Relaxed structures from a DFT study of a vacancy of O next to a vacancy of O in Y2O3 (Ia-3)

They can include metastable forms and reference structures, such as a clean host or a free molecule. Learned potentials proposed many of the starting structures, and made any amorphous part.

A periodic cell (O94Y64, charge +1, net moment 1 μB), relaxed in HSE06:
158
Lattice="0 -10.5872 -10.5872 10.5872 0 10.5872 -10.5872 -10.5872 0" pbc="T T T"
O -1.607 -11.859 -9.433
O -4.136 -14.275 -9.312
O -6.567 -17.029 -8.971
Y -7.94 -18.533 -7.934
Y -4.952 -15.876 -7.939
Y -2.648 -13.236 -7.943
Y -0.346 -10.59 -7.942
O -6.57 -14.653 -6.884
O -4.081 -11.765 -6.88
O 1.268 -9.436 -6.899
O -6.452 -19.573 -6.565
O -4.137 -17.481 -6.564
O -1.175 -12.192 -6.566
O -1.611 -9.323 -6.454
O -8.981 -17.157 -6.447
O -3.681 -14.619 -6.444
Y -5.243 -13.289 -5.574
Y 0.002 -7.948 -5.634
Y -2.638 -16.236 -5.293
Y -7.941 -15.523 -5.293
Y -2.651 -10.934 -5.29
Y 2.647 -10.247 -5.293
Y -5.295 -18.535 -4.952
Y -0.001 -13.233 -4.948
O -3.683 -19.91 -4.133
O -6.9 -17.157 -4.14
O -1.604 -14.615 -4.134
O 1.606 -11.859 -4.131
O -3.693 -9.318 -4.133
O -1.146 -17.497 -4.021
O -6.408 -14.332 -3.999
O -4.118 -12.201 -4.01
O 1.159 -8.986 -4.022
O -1.157 -6.893 -4.023
O -4.014 -17.051 -3.69
O -9.311 -14.653 -3.702
O 1.27 -14.719 -3.687
O -1.269 -11.743 -3.692
O 4.026 -9.436 -3.688
Y -4.951 -10.59 -2.651
Y 2.646 -7.945 -2.653
Y -2.653 -18.524 -2.65
Y -5.616 -15.912 -2.636
Y -0.344 -15.879 -2.648
Y -7.87 -13.277 -2.621
Y -2.635 -13.234 -2.637
Y 2.644 -13.232 -2.642
Y 0.346 -10.587 -2.646
Y 5.64 -10.59 -2.644
Y -2.645 -7.94 -2.643
Y -0.342 -5.288 -2.647
O -1.279 -20.017 -1.596
O 1.269 -17.038 -1.601
O -4.017 -14.725 -1.6
O -6.555 -11.754 -1.602
O 4.026 -11.746 -1.578
O -1.27 -9.424 -1.605
O 1.274 -6.442 -1.615
O -1.156 -14.281 -1.27
O -9.417 -12.194 -1.334
O 1.157 -12.19 -1.266
O -4.14 -8.98 -1.271
O 6.456 -8.983 -1.271
O 4.132 -6.904 -1.268
O -1.158 -3.688 -1.275
O -1.606 -17.154 -1.159
O -6.89 -14.612 -1.158
O -3.686 -11.854 -1.157
O 6.901 -11.859 -1.154
O 1.605 -9.316 -1.152
O -1.601 -6.555 -1.163
O 3.69 -14.609 -1.148
Y -0.004 -18.512 -0.331
Y -5.275 -13.231 -0.338
Y 5.29 -13.236 -0.335
Y -0.002 -7.94 -0.35
Y 2.65 -16.23 0.001
Y -2.647 -15.54 0
Y -7.932 -10.931 -0.004
Y 2.639 -10.931 0.005
Y -2.647 -10.235 0
Y 7.94 -10.244 0
Y 2.644 -5.642 -0.001
Y -2.647 -4.945 0
Y -0.018 -13.231 0.338
Y 5.298 -7.925 0.332
Y 0.003 -2.649 0.335
Y -5.292 -7.939 0.35
O 3.706 -9.311 1.149
O 1.604 -4.022 1.149
O 1.597 -14.612 1.158
O -1.608 -11.854 1.158
O -6.899 -9.316 1.153
O -3.692 -6.555 1.164
O 6.9 -6.566 1.16
O 1.162 -17.491 1.268
O -4.138 -14.281 1.271
O -6.451 -12.19 1.267
O 4.123 -12.194 1.335
O -1.154 -8.98 1.271
O 9.425 -8.983 1.272
O 1.166 -6.898 1.266
O -1.277 -14.725 1.6
O 1.261 -11.754 1.603
O -4.024 -9.424 1.605
O 6.573 -9.43 1.597
O 4.025 -6.451 1.602
O -1.267 -4.127 1.602
O 1.268 -1.159 1.579
Y 0.322 -15.912 2.637
Y 2.576 -13.277 2.622
Y -2.659 -13.234 2.638
Y -5.64 -10.587 2.647
Y 5.001 -10.556 2.585
Y -2.649 -7.94 2.644
Y 2.645 -7.929 2.627
Y 0.349 -5.288 2.645
Y 5.638 -5.292 2.649
Y 2.649 -2.645 2.643
Y -0.343 -10.59 2.651
Y 7.947 -7.937 2.651
O -4.025 -11.743 3.692
O 1.278 -9.401 3.685
O -1.263 -6.456 3.69
O 9.308 -6.464 3.691
O 4.023 -4.132 3.688
O 1.115 -14.332 3.999
O -1.175 -12.201 4.011
O 4.136 -9.052 4.024
O 6.44 -6.91 4.021
O 1.157 -3.686 4.019
O -1.602 -9.318 4.133
O 1.613 -6.566 4.133
O 6.898 -4.028 4.135
O 3.688 -1.272 4.132
Y -0.01 -7.936 4.938
Y 5.294 -2.646 4.948
Y -2.643 -10.934 5.291
Y 2.647 -10.125 5.294
Y 7.932 -5.649 5.293
Y 2.647 -4.942 5.294
Y -0.051 -13.289 5.575
Y 5.303 -7.936 5.65
O 8.975 -4.031 6.445
O 3.681 -6.566 6.455
O 1.157 -9.051 6.564
O 4.137 -3.686 6.568
O 6.469 -1.604 6.566
O -1.213 -11.765 6.881
O 4.015 -9.401 6.903
O 6.556 -6.456 6.898
Y 4.945 -5.288 7.942
Y 7.942 -2.649 7.944
Y 0.293 -10.556 8.003
Y 2.648 -7.929 7.961
O 6.561 -4.127 8.986
O 4.128 -6.898 9.321
O 1.587 -9.311 9.439

A periodic cell (O94Y64), relaxed in HSE06:
158
Lattice="0 -10.5872 -10.5872 10.5872 0 10.5872 -10.5872 -10.5872 0" pbc="T T T"
O -1.6 -11.858 -9.435
O -4.134 -14.275 -9.317
O -6.565 -17.034 -8.977
Y -7.939 -18.529 -7.938
Y -4.949 -15.872 -7.938
Y -2.645 -13.237 -7.941
Y -0.344 -10.589 -7.944
O -6.567 -14.682 -6.889
O -4.029 -11.757 -6.9
O 1.271 -9.433 -6.899
O -6.452 -19.573 -6.564
O -4.138 -17.484 -6.564
O -1.157 -12.192 -6.566
O -8.979 -17.156 -6.45
O -3.673 -14.621 -6.463
O -1.604 -9.319 -6.454
Y -5.263 -13.261 -5.587
Y 0.003 -7.943 -5.638
Y -2.643 -16.231 -5.295
Y -7.94 -15.52 -5.293
Y -2.647 -10.934 -5.296
Y 2.647 -10.243 -5.293
Y -5.296 -18.53 -4.949
Y 0.001 -13.233 -4.947
O -3.69 -19.906 -4.132
O -6.902 -17.156 -4.136
O -1.603 -14.613 -4.136
O 1.608 -11.858 -4.133
O -3.687 -9.316 -4.137
O -1.153 -17.49 -4.021
O -6.419 -14.319 -4.004
O -4.112 -12.196 -4.016
O 1.158 -8.985 -4.023
O -1.156 -6.897 -4.023
O -4.02 -17.046 -3.69
O -9.314 -14.683 -3.698
O 1.27 -14.721 -3.688
O -1.264 -11.745 -3.691
O 4.023 -9.433 -3.687
Y -7.897 -13.248 -2.651
Y -4.955 -10.59 -2.661
Y -2.651 -18.526 -2.648
Y -5.627 -15.899 -2.638
Y -0.346 -15.88 -2.647
Y -2.638 -13.232 -2.641
Y 2.645 -13.234 -2.643
Y 0.348 -10.588 -2.645
Y 5.638 -10.589 -2.643
Y -2.647 -7.941 -2.646
Y 2.645 -7.942 -2.649
Y -0.344 -5.285 -2.649
O -1.283 -20.01 -1.598
O 1.267 -17.038 -1.603
O -4.017 -14.724 -1.602
O -6.552 -11.752 -1.599
O 4.022 -11.747 -1.59
O -1.269 -9.427 -1.604
O 1.272 -6.447 -1.61
O -1.156 -14.278 -1.27
O -9.419 -12.197 -1.304
O 1.157 -12.192 -1.269
O -4.139 -8.983 -1.273
O 6.451 -8.982 -1.271
O 4.132 -6.905 -1.267
O -1.16 -3.688 -1.269
O -1.608 -17.149 -1.159
O -6.891 -14.612 -1.155
O 3.687 -14.611 -1.155
O -3.686 -11.855 -1.16
O 6.893 -11.858 -1.151
O 1.605 -9.317 -1.154
O -1.603 -6.56 -1.161
Y -0.004 -18.522 -0.341
Y -5.285 -13.233 -0.344
Y 5.289 -13.237 -0.338
Y -0.001 -7.94 -0.347
Y 2.646 -16.229 0.001
Y -2.647 -15.535 0
Y -7.936 -10.934 -0.008
Y 2.643 -10.934 0.009
Y -2.647 -10.239 0
Y 7.94 -10.241 0
Y 2.647 -5.641 -0.001
Y -2.647 -4.947 0
Y -0.008 -13.233 0.344
Y -5.293 -7.94 0.347
Y 5.297 -7.934 0.342
Y 0.005 -2.65 0.338
O 3.702 -9.315 1.149
O 1.598 -14.612 1.155
O -1.608 -11.855 1.16
O -6.898 -9.317 1.155
O -3.69 -6.56 1.162
O 6.901 -6.562 1.16
O 1.607 -4.024 1.155
O 1.162 -17.493 1.268
O -4.138 -14.278 1.271
O -6.451 -12.192 1.269
O 4.125 -12.197 1.304
O -1.155 -8.982 1.273
O 9.431 -8.982 1.272
O 1.164 -6.899 1.267
O -1.276 -14.724 1.603
O 1.259 -11.752 1.6
O -4.024 -9.427 1.605
O 6.577 -9.422 1.599
O 4.026 -6.451 1.604
O -1.263 -4.135 1.6
O 1.272 -1.159 1.591
Y 0.333 -15.899 2.639
Y -2.655 -13.233 2.642
Y -5.641 -10.588 2.646
Y 4.983 -10.58 2.617
Y -2.647 -7.941 2.646
Y 2.65 -7.941 2.639
Y 7.945 -7.938 2.649
Y 0.35 -5.294 2.646
Y 5.64 -5.293 2.648
Y 2.648 -2.646 2.643
Y 2.603 -13.248 2.652
Y -0.339 -10.59 2.661
O -4.03 -11.745 3.691
O 1.272 -9.397 3.686
O -1.265 -6.456 3.69
O 9.313 -6.459 3.691
O 4.023 -4.134 3.688
O 1.126 -14.319 4.005
O -1.181 -12.196 4.016
O 4.139 -9.02 4.016
O 6.447 -6.903 4.021
O 1.159 -3.687 4.021
O -1.607 -9.316 4.137
O 1.61 -6.562 4.135
O 6.897 -4.026 4.136
O 3.686 -1.271 4.133
Y -0.002 -7.942 4.946
Y 5.292 -2.646 4.948
Y -2.647 -10.934 5.297
Y 2.646 -10.182 5.294
Y 7.937 -5.644 5.296
Y 2.647 -4.945 5.294
Y -0.03 -13.262 5.587
Y 5.295 -7.942 5.642
O 3.683 -6.562 6.453
O 8.967 -4.034 6.464
O 1.154 -9.02 6.572
O 4.135 -3.687 6.566
O 6.451 -1.605 6.566
O -1.264 -11.757 6.901
O 4.021 -9.397 6.902
O 6.559 -6.456 6.898
Y 2.643 -7.94 7.949
Y 4.944 -5.294 7.941
Y 7.939 -2.65 7.942
Y 0.311 -10.58 7.971
O 6.557 -4.135 8.988
O 4.13 -6.899 9.32
O 1.592 -9.315 9.439

A periodic cell (O94Y64, charge -1, net moment 1 μB), relaxed in HSE06:
158
Lattice="0 -10.5872 -10.5872 10.5872 0 10.5872 -10.5872 -10.5872 0" pbc="T T T"
O -1.598 -11.857 -9.438
O -4.134 -14.274 -9.317
O -6.566 -17.032 -8.972
Y -7.937 -18.527 -7.938
Y -4.954 -15.863 -7.928
Y -2.651 -13.238 -7.936
Y -0.346 -10.59 -7.945
O -6.574 -14.67 -6.883
O -4.022 -11.752 -6.906
O 1.271 -9.436 -6.901
O -6.452 -19.571 -6.561
O -4.138 -17.485 -6.563
O -1.154 -12.193 -6.567
O -3.669 -14.621 -6.465
O -1.6 -9.321 -6.457
O -8.978 -17.167 -6.45
Y -5.288 -13.234 -5.56
Y 0.001 -7.943 -5.64
Y -2.644 -16.228 -5.298
Y -7.94 -15.524 -5.293
Y -2.646 -10.939 -5.296
Y 2.647 -10.24 -5.293
Y -5.295 -18.53 -4.947
Y 0.002 -13.231 -4.946
O -3.693 -19.908 -4.13
O -6.903 -17.167 -4.137
O -1.595 -14.614 -4.138
O 1.613 -11.856 -4.136
O -3.686 -9.32 -4.146
O -1.153 -17.489 -4.019
O -6.41 -14.353 -4.005
O -4.065 -12.218 -4.018
O 1.158 -8.984 -4.025
O -1.156 -6.898 -4.024
O -4.017 -17.05 -3.69
O -9.307 -14.671 -3.704
O 1.271 -14.717 -3.687
O -1.251 -11.743 -3.692
O 4.022 -9.436 -3.685
Y -2.646 -18.529 -2.652
Y -7.868 -13.209 -2.684
Y -4.995 -10.616 -2.703
Y -0.339 -5.275 -2.658
Y -5.624 -15.901 -2.633
Y -0.345 -15.881 -2.647
Y -2.631 -13.23 -2.636
Y 2.646 -13.229 -2.643
Y 0.349 -10.585 -2.646
Y 5.639 -10.59 -2.642
Y -2.657 -7.95 -2.644
Y 2.644 -7.94 -2.648
O -1.281 -20.011 -1.598
O 1.263 -17.028 -1.595
O -4.009 -14.728 -1.602
O 4.023 -11.745 -1.593
O -1.269 -9.428 -1.604
O 1.272 -6.445 -1.614
O -6.539 -11.748 -1.545
O -1.151 -14.288 -1.27
O -9.411 -12.191 -1.304
O 1.154 -12.194 -1.285
O -4.144 -8.987 -1.277
O 6.451 -8.981 -1.271
O 4.129 -6.912 -1.267
O -1.16 -3.687 -1.27
O -1.61 -17.153 -1.16
O -6.874 -14.613 -1.154
O 3.685 -14.605 -1.153
O -3.68 -11.862 -1.163
O 1.603 -9.314 -1.157
O -1.603 -6.56 -1.162
O 6.892 -11.857 -1.149
Y -0.001 -18.523 -0.344
Y -5.284 -13.233 -0.339
Y 5.285 -13.233 -0.331
Y -0.004 -7.94 -0.34
Y 2.644 -16.22 0.008
Y -2.647 -15.539 0
Y -7.935 -10.93 -0.007
Y 2.642 -10.93 0.007
Y -2.647 -10.245 0
Y 7.94 -10.24 0
Y 2.65 -5.632 -0.008
Y -2.647 -4.947 0
Y -0.01 -13.233 0.339
Y -5.29 -7.94 0.341
Y 5.294 -7.935 0.344
Y 0.009 -2.646 0.332
O 3.701 -9.309 1.147
O 1.581 -14.612 1.155
O -1.614 -11.862 1.163
O -6.896 -9.314 1.157
O -3.69 -6.56 1.163
O 6.903 -6.566 1.16
O 1.608 -4.017 1.154
O 1.164 -17.499 1.268
O -4.143 -14.288 1.271
O -6.448 -12.193 1.285
O 4.118 -12.19 1.305
O -1.15 -8.987 1.278
O 9.43 -8.981 1.271
O 1.164 -6.884 1.263
O 1.245 -11.748 1.545
O -1.284 -14.728 1.603
O -4.025 -9.428 1.605
O 6.576 -9.423 1.599
O 4.03 -6.44 1.595
O -1.263 -4.132 1.596
O 1.27 -1.158 1.593
Y 0.33 -15.9 2.634
Y -2.663 -13.231 2.636
Y -5.643 -10.585 2.647
Y 4.973 -10.582 2.629
Y -2.637 -7.95 2.645
Y 2.65 -7.936 2.647
Y 0.351 -5.29 2.645
Y 5.639 -5.295 2.648
Y 2.648 -2.642 2.644
Y 2.574 -13.208 2.685
Y -0.299 -10.616 2.704
Y 7.94 -7.941 2.652
O -4.043 -11.744 3.692
O 1.258 -9.332 3.656
O -1.264 -6.454 3.688
O 9.31 -6.463 3.691
O 4.022 -4.13 3.687
O 1.117 -14.352 4.006
O -1.229 -12.218 4.019
O 4.132 -9.02 4.02
O 6.447 -6.902 4.02
O 1.157 -3.678 4.02
O -1.608 -9.32 4.147
O 1.613 -6.539 4.135
O 6.888 -4.027 4.139
O 3.681 -1.268 4.137
Y 0.012 -7.944 4.942
Y 5.291 -2.644 4.946
Y -2.648 -10.939 5.296
Y 2.646 -10.248 5.293
Y 7.938 -5.641 5.299
Y 2.647 -4.934 5.294
Y -0.005 -13.234 5.561
Y 5.282 -7.944 5.646
O 3.681 -6.539 6.453
O 8.963 -4.034 6.466
O 1.162 -9.02 6.567
O 4.137 -3.678 6.568
O 6.447 -1.606 6.568
O -1.272 -11.752 6.906
O 4.035 -9.332 6.931
O 6.558 -6.454 6.9
Y 2.644 -7.936 7.941
Y 4.943 -5.29 7.943
Y 7.944 -2.651 7.936
Y 0.321 -10.583 7.958
O 6.556 -4.132 8.992
O 4.13 -6.885 9.325
O 1.593 -9.309 9.441

A periodic cell (O94Y64, charge +1, net moment 1 μB), relaxed in DD-r2SCAN (26.7% exact exchange):
158
Lattice="0 -10.5661 -10.5661 10.5661 0 10.5661 -10.5661 -10.5661 0" pbc="T T T"
O -1.605 -11.835 -9.414
O -4.128 -14.245 -9.293
O -6.555 -16.994 -8.953
Y -7.924 -18.496 -7.919
Y -4.944 -15.843 -7.923
Y -2.643 -13.209 -7.926
Y -0.344 -10.568 -7.926
O -6.557 -14.624 -6.871
O -4.072 -11.741 -6.867
O 1.265 -9.417 -6.885
O -6.44 -19.534 -6.551
O -4.129 -17.445 -6.551
O -1.173 -12.167 -6.552
O -8.964 -17.123 -6.434
O -3.675 -14.588 -6.431
O -1.609 -9.304 -6.441
Y -5.235 -13.26 -5.562
Y 0.001 -7.932 -5.621
Y -2.634 -16.201 -5.282
Y -7.925 -15.496 -5.283
Y -2.646 -10.91 -5.279
Y 2.641 -10.227 -5.283
Y -5.285 -18.498 -4.944
Y -0.002 -13.206 -4.939
O -3.676 -19.87 -4.124
O -6.887 -17.123 -4.131
O -1.603 -14.585 -4.126
O 1.602 -11.835 -4.123
O -3.686 -9.298 -4.125
O -1.145 -17.462 -4.012
O -6.396 -14.304 -3.99
O -4.111 -12.176 -4.002
O 1.156 -8.967 -4.014
O -1.155 -6.879 -4.015
O -4.007 -17.016 -3.683
O 1.267 -14.689 -3.679
O -9.293 -14.624 -3.694
O -1.267 -11.719 -3.684
O 4.017 -9.416 -3.68
Y -2.648 -18.487 -2.644
Y -5.604 -15.88 -2.63
Y -0.343 -15.846 -2.642
Y -7.856 -13.25 -2.617
Y -2.63 -13.206 -2.632
Y 2.639 -13.205 -2.637
Y -4.943 -10.567 -2.644
Y 0.343 -10.566 -2.64
Y 5.626 -10.568 -2.639
Y -2.64 -7.923 -2.638
Y 2.64 -7.929 -2.647
Y -0.34 -5.277 -2.642
O -1.277 -19.976 -1.593
O 1.265 -17.004 -1.598
O -4.01 -14.695 -1.597
O -6.542 -11.73 -1.599
O 4.017 -11.722 -1.575
O -1.268 -9.404 -1.602
O 1.271 -6.428 -1.612
O -1.154 -14.251 -1.267
O -9.398 -12.17 -1.33
O 1.155 -12.166 -1.263
O -4.132 -8.961 -1.268
O 6.442 -8.964 -1.268
O 4.122 -6.891 -1.264
O -1.156 -3.679 -1.272
O -1.604 -17.119 -1.156
O -6.877 -14.582 -1.155
O -3.679 -11.829 -1.155
O 6.887 -11.835 -1.152
O -1.599 -6.541 -1.161
O 3.681 -14.58 -1.146
O 1.602 -9.297 -1.149
Y -0.005 -18.476 -0.329
Y -5.266 -13.204 -0.336
Y 5.279 -13.209 -0.332
Y -0.003 -7.922 -0.347
Y 2.644 -16.195 0.002
Y -2.642 -15.509 0
Y -7.917 -10.907 -0.004
Y 2.633 -10.907 0.005
Y -2.642 -10.216 0
Y 7.924 -10.224 0.001
Y 2.638 -5.629 -0.001
Y -2.642 -4.936 0
Y -0.018 -13.204 0.337
Y -5.282 -7.922 0.348
Y 5.287 -7.909 0.33
Y 0.003 -2.643 0.333
O 3.698 -9.292 1.148
O 1.6 -4.013 1.147
O 1.593 -14.582 1.156
O -1.605 -11.829 1.156
O -6.886 -9.297 1.15
O 6.886 -6.552 1.157
O -3.685 -6.541 1.162
O 1.16 -17.457 1.266
O -4.13 -14.251 1.268
O -6.439 -12.165 1.264
O 4.114 -12.17 1.331
O -1.152 -8.961 1.269
O 9.406 -8.964 1.269
O 1.163 -6.884 1.264
O -1.274 -14.695 1.598
O 1.258 -11.73 1.601
O -4.016 -9.404 1.603
O 6.559 -9.41 1.594
O 4.017 -6.438 1.599
O -1.265 -4.118 1.599
O 1.265 -1.156 1.576
Y 0.319 -15.88 2.631
Y -2.654 -13.206 2.633
Y 2.571 -13.25 2.618
Y -5.627 -10.566 2.641
Y -0.342 -10.567 2.645
Y 4.991 -10.535 2.582
Y -2.644 -7.923 2.639
Y 2.64 -7.913 2.623
Y 7.93 -7.92 2.645
Y 0.346 -5.277 2.64
Y 5.625 -5.281 2.643
Y 2.643 -2.639 2.638
O -4.017 -11.719 3.685
O 1.275 -9.382 3.678
O 9.289 -6.45 3.684
O -1.261 -6.441 3.682
O 4.015 -4.123 3.68
O 1.112 -14.304 3.992
O -1.173 -12.176 4.003
O 4.128 -9.029 4.016
O 6.427 -6.896 4.013
O 1.154 -3.677 4.012
O -1.599 -9.298 4.126
O 1.609 -6.552 4.125
O 6.885 -4.019 4.127
O 3.68 -1.269 4.124
Y -0.01 -7.919 4.93
Y 5.283 -2.64 4.94
Y -2.639 -10.91 5.28
Y 2.641 -10.108 5.283
Y 7.916 -5.635 5.283
Y 2.641 -4.933 5.283
Y -0.049 -13.26 5.563
Y 5.291 -7.919 5.637
O 3.672 -6.552 6.442
O 8.957 -4.022 6.432
O 1.154 -9.029 6.551
O 4.128 -3.677 6.555
O 6.455 -1.601 6.553
O -1.213 -11.741 6.868
O 4.007 -9.382 6.889
O 6.543 -6.441 6.885
Y 2.641 -7.913 7.944
Y 4.936 -5.277 7.927
Y 7.925 -2.643 7.927
Y 0.291 -10.535 7.985
O 6.547 -4.118 8.968
O 4.119 -6.884 9.303
O 1.584 -9.292 9.42

A periodic cell (O94Y64, charge -1, net moment 1 μB), relaxed in DD-r2SCAN (26.7% exact exchange):
158
Lattice="0 -10.5661 -10.5661 10.5661 0 10.5661 -10.5661 -10.5661 0" pbc="T T T"
O -1.596 -11.833 -9.419
O -4.126 -14.246 -9.298
O -6.553 -16.999 -8.954
Y -7.922 -18.491 -7.923
Y -4.947 -15.831 -7.913
Y -2.645 -13.212 -7.92
Y -0.344 -10.569 -7.929
O -6.562 -14.643 -6.871
O -4.014 -11.729 -6.893
O 1.268 -9.418 -6.888
O -1.151 -12.169 -6.554
O -6.44 -19.532 -6.548
O -4.13 -17.451 -6.549
O -3.664 -14.591 -6.452
O -8.96 -17.134 -6.437
O -1.598 -9.303 -6.444
Y 0 -7.927 -5.626
Y -5.279 -13.207 -5.55
Y -2.639 -16.194 -5.287
Y -7.925 -15.497 -5.283
Y -2.641 -10.916 -5.285
Y 2.641 -10.222 -5.283
Y -5.284 -18.493 -4.939
Y 0.002 -13.204 -4.938
O -3.687 -19.869 -4.121
O -6.89 -17.134 -4.129
O -1.593 -14.585 -4.13
O 1.609 -11.832 -4.128
O -3.679 -9.301 -4.139
O -1.152 -17.454 -4.011
O -6.397 -14.326 -3.998
O -4.056 -12.194 -4.01
O 1.155 -8.966 -4.017
O -1.154 -6.885 -4.016
O -4.01 -17.017 -3.683
O 1.268 -14.687 -3.679
O -9.288 -14.644 -3.695
O -1.248 -11.72 -3.684
O 4.014 -9.418 -3.677
Y -7.852 -13.181 -2.68
Y -4.987 -10.594 -2.698
Y -0.337 -5.265 -2.652
Y -2.641 -18.492 -2.647
Y -5.612 -15.869 -2.628
Y -0.344 -15.85 -2.642
Y -2.626 -13.204 -2.63
Y 2.64 -13.203 -2.637
Y 0.346 -10.564 -2.64
Y 5.626 -10.569 -2.636
Y -2.652 -7.934 -2.639
Y 2.638 -7.925 -2.642
O -1.279 -19.971 -1.595
O 1.26 -16.993 -1.591
O -4.002 -14.699 -1.599
O 4.015 -11.722 -1.59
O -1.267 -9.409 -1.601
O 1.269 -6.433 -1.611
O -6.525 -11.725 -1.541
O -1.15 -14.26 -1.267
O -9.392 -12.168 -1.3
O 1.151 -12.17 -1.282
O -4.137 -8.97 -1.275
O 6.438 -8.963 -1.268
O 4.12 -6.899 -1.264
O -1.158 -3.68 -1.267
O -1.607 -17.12 -1.157
O -6.862 -14.583 -1.153
O 3.677 -14.575 -1.151
O -3.673 -11.837 -1.161
O 1.599 -9.296 -1.154
O -1.601 -6.547 -1.16
O 6.878 -11.833 -1.146
Y -0.001 -18.487 -0.341
Y -5.274 -13.206 -0.337
Y 5.273 -13.207 -0.328
Y -0.005 -7.924 -0.337
Y 2.638 -16.185 0.009
Y -2.642 -15.51 0
Y -7.92 -10.907 -0.007
Y 2.636 -10.907 0.008
Y -2.642 -10.227 0.001
Y 7.924 -10.222 0
Y 2.643 -5.619 -0.008
Y -2.642 -4.939 0
Y -0.01 -13.206 0.338
Y -5.28 -7.924 0.338
Y 5.283 -7.92 0.342
Y 0.009 -2.64 0.329
O 3.692 -9.291 1.146
O 1.578 -14.583 1.154
O -1.611 -11.837 1.162
O -6.883 -9.296 1.155
O 6.889 -6.554 1.159
O -3.683 -6.547 1.161
O 1.605 -4.009 1.152
O 1.162 -17.465 1.265
O -4.135 -14.26 1.268
O -6.436 -12.17 1.282
O 4.108 -12.167 1.301
O -1.147 -8.97 1.277
O 9.411 -8.962 1.269
O 1.161 -6.87 1.26
O 1.241 -11.724 1.541
O -1.282 -14.699 1.6
O -4.018 -9.408 1.602
O 6.561 -9.405 1.596
O 4.022 -6.426 1.591
O -1.26 -4.123 1.593
O 1.267 -1.155 1.591
Y 0.328 -15.869 2.629
Y -2.659 -13.204 2.631
Y -5.63 -10.564 2.641
Y 4.963 -10.561 2.625
Y -2.632 -7.934 2.64
Y 2.645 -7.918 2.642
Y 7.923 -7.926 2.647
Y 0.347 -5.279 2.639
Y 5.626 -5.284 2.643
Y 2.642 -2.637 2.638
Y 2.568 -13.18 2.682
Y -0.297 -10.594 2.699
O 1.255 -9.31 3.648
O -4.036 -11.72 3.685
O 9.292 -6.45 3.684
O -1.263 -6.44 3.68
O 4.014 -4.122 3.68
O 1.113 -14.325 3.999
O -1.229 -12.194 4.011
O 4.124 -8.997 4.011
O 6.434 -6.888 4.012
O 1.154 -3.669 4.012
O -1.606 -9.301 4.14
O 1.609 -6.524 4.126
O 6.875 -4.019 4.13
O 3.672 -1.266 4.129
Y 0.011 -7.926 4.934
Y 5.28 -2.639 4.939
Y -2.644 -10.916 5.286
Y 2.64 -10.229 5.283
Y 7.922 -5.628 5.288
Y 2.641 -4.925 5.283
Y -0.005 -13.206 5.551
Y 5.27 -7.926 5.633
O 3.673 -6.524 6.441
O 8.945 -4.025 6.453
O 1.158 -8.997 6.556
O 4.128 -3.669 6.555
O 6.433 -1.603 6.555
O -1.271 -11.728 6.894
O 4.027 -9.311 6.919
O 6.544 -6.44 6.887
Y 0.319 -10.561 7.941
Y 2.637 -7.918 7.925
Y 4.934 -5.279 7.928
Y 7.927 -2.646 7.921
O 6.542 -4.124 8.974
O 4.121 -6.87 9.307
O 1.59 -9.291 9.422
